Relaxed surfaces of AgCdBr3 (R-3)

Miller indices refer to the conventional cell with roughly a = 7.0 Å, c = 19.9 Å. A slab's termination, or an adsorbate's site, needn't be the most stable one. Unless it was free, the lattice is the bulk crystal's, which may come from another functional.

A (0001) slab (4 Ag, 12 Br and 4 Cd atoms), relaxed in r2SCAN:
20
Lattice="7.1704 0 0 -3.5852 6.2098 0 0 0 24.0763" pbc="T T F"
Br 2.317 0.051 7.334
Br 5.968 1.981 7.334
Br 2.47 4.178 7.334
Ag 0 4.14 8.596
Cd 3.585 2.07 8.657
Cd 0 0 8.82
Br 4.811 0.167 10.446
Br 1.324 1.96 10.446
Br 4.621 4.083 10.446
Ag 0 4.14 11.581
Ag 3.585 2.07 12.495
Br -1.035 2.127 13.63
Br 2.261 4.25 13.63
Br -1.225 6.043 13.63
Cd 0 0 15.256
Cd 0 4.14 15.419
Ag 3.585 2.07 15.481
Br 1.115 2.032 16.742
Br -2.383 4.228 16.742
Br 1.268 6.159 16.742

A (10-17) slab (10 Ag, 30 Br and 10 Cd atoms), relaxed in r2SCAN:
50
Lattice="7.1704 0 0 -3.5852 15.864 0 0 0 29.3112" pbc="T T F"
Br 1.417 13.406 7.704
Br 1.091 0.171 8.336
Ag 0.12 15.444 8.725
Br 4.805 2.03 9.058
Cd 3.478 13.77 9.166
Br 1.092 3.826 9.9
Br -1.746 12.411 10.149
Cd -0.09 1.446 10.547
Br 4.575 5.753 10.674
Cd 3.482 3.297 11.105
Ag -0.342 14.266 11.348
Br 2.329 14.839 11.368
Br 1.223 7.731 11.586
Ag -0.122 5.3 11.92
Br 2.28 0.867 12.017
Br 4.8 9.353 12.36
Br 5.755 2.561 12.748
Cd 3.503 6.953 12.914
Br 0.93 11.492 13.172
Ag 3.565 11.456 13.344
Br 2.503 4.379 13.573
Cd -0.01 8.886 13.738
Br -2.207 13.543 14.095
Br -1.29 6.431 14.369
Ag 3.574 1.682 14.593
Ag 0.012 3.99 14.718
Br 1.29 15.105 14.942
Br 2.207 7.992 15.216
Cd 0.01 12.65 15.574
Br 1.082 1.293 15.739
Ag 3.605 10.079 15.968
Br -0.93 10.044 16.139
Cd 3.667 14.582 16.397
Br 5 3.111 16.563
Br 2.37 12.183 16.952
Br 1.305 4.805 17.294
Ag 3.707 0.372 17.391
Br -1.223 13.805 17.725
Br 4.842 6.697 17.943
Ag 0.342 7.269 17.963
Cd 0.104 2.374 18.206
Br 2.596 15.783 18.637
Cd 3.675 4.226 18.765
Br 1.746 9.124 19.162
Br 2.493 1.846 19.411
Cd 3.692 7.765 20.145
Br 5.951 3.641 20.253
Ag -0.12 6.092 20.586
Br 2.494 5.501 20.975
Br -1.417 8.13 21.608
